Relaxed surfaces of PtPd3Sb4 (P63/mmc)

Miller indices refer to the conventional cell with roughly a = 8.2 Å, c = 5.6 Å. A slab's termination, or an adsorbate's site, needn't be the most stable one. Unless it was free, the lattice is the bulk crystal's, which may come from another functional.

A (10-10) slab (6 Pd, 2 Pt and 8 Sb atoms), relaxed in RPBE with the first 4 atoms held:
16
Lattice="5.7115 0 0 0 8.3816 0 0 0 20.3297" pbc="T T F"
Sb 1.428 0 9.561
Sb 1.428 4.191 9.563
Sb 4.284 2.097 10.772
Sb 4.284 6.285 10.772
Sb 4.284 0 7.316
Sb 4.284 4.191 7.307
Pd 2.863 2.092 8.439
Pd 5.704 2.092 8.439
Pd 2.863 6.289 8.439
Pd 5.704 6.289 8.439
Pd 0.021 0 11.906
Pd 2.834 0 11.906
Pt 2.869 4.191 11.916
Pt 5.698 4.191 11.916
Sb 1.428 2.143 13.059
Sb 1.428 6.238 13.059

A (10-10) slab (6 Pd, 2 Pt and 8 Sb atoms), relaxed in RPBE with the first 8 atoms held:
16
Lattice="5.7115 0 0 0 8.3816 0 0 0 20.3297" pbc="T T F"
Sb 4.284 0 6.066
Sb 4.284 4.191 6.057
Pd 2.863 2.092 7.189
Pd 5.704 2.092 7.189
Pd 2.863 6.289 7.189
Pd 5.704 6.289 7.189
Sb 1.428 0 8.311
Sb 1.428 4.191 8.313
Sb 4.284 2.076 9.663
Sb 4.284 6.306 9.663
Pd 0.035 0 10.714
Pd 2.821 0 10.714
Pt 2.861 4.191 10.705
Pt 5.706 4.191 10.705
Sb 1.428 2.148 11.867
Sb 1.428 6.233 11.867

A (10-10) slab with H added as an adsorbate (1 H, 6 Pd, 2 Pt and 8 Sb atoms), relaxed in RPBE with the first 8 atoms held:
17
Lattice="5.7115 0 0 0 8.3816 0 0 0 20.3297" pbc="T T F"
Sb 4.284 0 6.066
Sb 4.284 4.191 6.057
Pd 2.863 2.092 7.189
Pd 5.704 2.092 7.189
Pd 2.863 6.289 7.189
Pd 5.704 6.289 7.189
Sb 1.428 0 8.311
Sb 1.428 4.191 8.313
Sb 4.284 2.082 9.648
Sb 4.284 6.3 9.648
Pd 0.038 0 10.708
Pd 2.818 0 10.708
Pt 0.015 4.191 10.859
Pt 2.841 4.191 10.859
H 4.284 4.191 11.885
Sb 1.428 2.088 11.958
Sb 1.428 6.293 11.958

A (10-10) slab with H added as an adsorbate (1 H, 6 Pd, 2 Pt and 8 Sb atoms), relaxed in RPBE with the first 8 atoms held:
17
Lattice="5.7115 0 0 0 8.3816 0 0 0 20.3297" pbc="T T F"
Sb 4.284 0 6.066
Sb 4.284 4.191 6.057
Pd 2.863 2.092 7.189
Pd 5.704 2.092 7.189
Pd 2.863 6.289 7.189
Pd 5.704 6.289 7.189
Sb 1.428 0 8.311
Sb 1.428 4.191 8.313
Sb 4.284 2.099 9.638
Sb 4.284 6.283 9.639
Pt 0.008 4.19 10.713
Pt 2.848 4.19 10.713
Pd 0.019 0.001 10.828
Pd 2.837 0.001 10.828
H 4.284 0.013 11.833
Sb 1.428 2.186 11.946
Sb 1.428 6.196 11.945

A (10-10) slab with H added as an adsorbate (1 H, 6 Pd, 2 Pt and 8 Sb atoms), relaxed in RPBE with the first 8 atoms held:
17
Lattice="5.7115 0 0 0 8.3816 0 0 0 20.3297" pbc="T T F"
Sb 1.428 2.143 6.02
Sb 1.428 6.238 6.02
Pd 0.021 0 7.174
Pd 2.834 0 7.174
Pt 2.869 4.191 7.164
Pt 5.698 4.191 7.164
Sb 4.284 2.097 8.308
Sb 4.284 6.285 8.308
Sb 1.428 0.021 9.623
Sb 1.428 4.181 9.631
Pd 2.881 2.098 10.692
Pd 5.686 2.098 10.692
Pd 2.863 6.294 10.803
Pd 5.704 6.294 10.803
H 1.428 6.298 11.82
Sb 4.284 0.043 11.9
Sb 4.284 4.158 11.905

A (10-10) slab with H added as an adsorbate (1 H, 6 Pd, 2 Pt and 8 Sb atoms), relaxed in RPBE with the first 8 atoms held:
17
Lattice="5.7115 0 0 0 8.3816 0 0 0 20.3297" pbc="T T F"
Sb 1.428 2.143 6.02
Sb 1.428 6.238 6.02
Pd 0.021 0 7.174
Pd 2.834 0 7.174
Pt 2.869 4.191 7.164
Pt 5.698 4.191 7.164
Sb 4.284 2.097 8.308
Sb 4.284 6.285 8.308
Sb 1.428 0 9.631
Sb 1.428 4.191 9.62
Pd 2.859 2.062 10.714
Pd 5.708 2.062 10.714
Pd 2.859 6.319 10.714
Pd 5.708 6.319 10.714
Sb 4.284 4.191 11.746
Sb 4.284 0 11.845
H 4.284 4.191 13.479

A (10-10) slab with CO added as an adsorbate (1 C, 1 O, 6 Pd, 2 Pt and 8 Sb atoms), relaxed in RPBE with the first 8 atoms held:
18
Lattice="5.7115 0 0 0 8.3816 0 0 0 20.3297" pbc="T T F"
Sb 4.284 0 6.066
Sb 4.284 4.191 6.057
Pd 2.863 2.092 7.189
Pd 5.704 2.092 7.189
Pd 2.863 6.289 7.189
Pd 5.704 6.289 7.189
Sb 1.428 0 8.311
Sb 1.428 4.191 8.313
Sb 4.285 2.088 9.634
Sb 4.285 6.299 9.636
Pd 0.029 0.004 10.685
Pd 2.828 0.004 10.683
Pt 0.012 4.191 10.982
Pt 2.849 4.191 10.984
Sb 1.43 2.013 11.992
Sb 1.43 6.373 11.985
C 4.286 4.197 12.437
O 4.287 4.205 13.62

A (10-10) slab with CO added as an adsorbate (1 C, 1 O, 6 Pd, 2 Pt and 8 Sb atoms), relaxed in RPBE with the first 8 atoms held:
18
Lattice="5.7115 0 0 0 8.3816 0 0 0 20.3297" pbc="T T F"
Sb 4.284 0 6.066
Sb 4.284 4.191 6.057
Pd 2.863 2.092 7.189
Pd 5.704 2.092 7.189
Pd 2.863 6.289 7.189
Pd 5.704 6.289 7.189
Sb 1.428 0 8.311
Sb 1.428 4.191 8.313
Sb 4.283 2.09 9.629
Sb 4.283 6.297 9.625
Pt 0.001 4.196 10.685
Pt 2.854 4.196 10.687
Pd 0.001 0 10.998
Pd 2.853 0 10.997
Sb 1.427 2.248 11.981
Sb 1.427 6.144 11.991
C 4.283 0.015 12.502
O 4.283 0.026 13.674

A (10-10) slab with CO added as an adsorbate (1 C, 1 O, 6 Pd, 2 Pt and 8 Sb atoms), relaxed in RPBE with the first 8 atoms held:
18
Lattice="5.7115 0 0 0 8.3816 0 0 0 20.3297" pbc="T T F"
Sb 1.428 2.143 6.02
Sb 1.428 6.238 6.02
Pd 0.021 0 7.174
Pd 2.834 0 7.174
Pt 2.869 4.191 7.164
Pt 5.698 4.191 7.164
Sb 4.284 2.097 8.308
Sb 4.284 6.285 8.308
Sb 1.428 4.174 9.601
Sb 1.428 8.374 9.612
Pd 2.871 2.088 10.652
Pd 5.697 2.088 10.652
Pd 0.003 6.27 10.934
Pd 2.853 6.27 10.936
Sb 4.284 0.096 11.915
Sb 4.284 4.075 11.934
C 1.427 6.251 12.44
O 1.428 6.248 13.613

A (10-10) slab with CO added as an adsorbate (1 C, 1 O, 6 Pd, 2 Pt and 8 Sb atoms), relaxed in RPBE with the first 8 atoms held:
18
Lattice="5.7115 0 0 0 8.3816 0 0 0 20.3297" pbc="T T F"
Sb 4.284 0 6.066
Sb 4.284 4.191 6.057
Pd 2.863 2.092 7.189
Pd 5.704 2.092 7.189
Pd 2.863 6.289 7.189
Pd 5.704 6.289 7.189
Sb 1.428 0 8.311
Sb 1.428 4.191 8.313
Sb 4.4 2.161 9.682
Sb 4.4 6.221 9.682
Pd 2.948 0 10.594
Pt 2.755 4.191 10.627
Pd 0.116 0 10.711
Pt 5.685 4.191 11.325
Sb 1.631 2.014 11.91
Sb 1.63 6.367 11.91
C 4.883 4.19 13.025
O 4.467 4.19 14.107
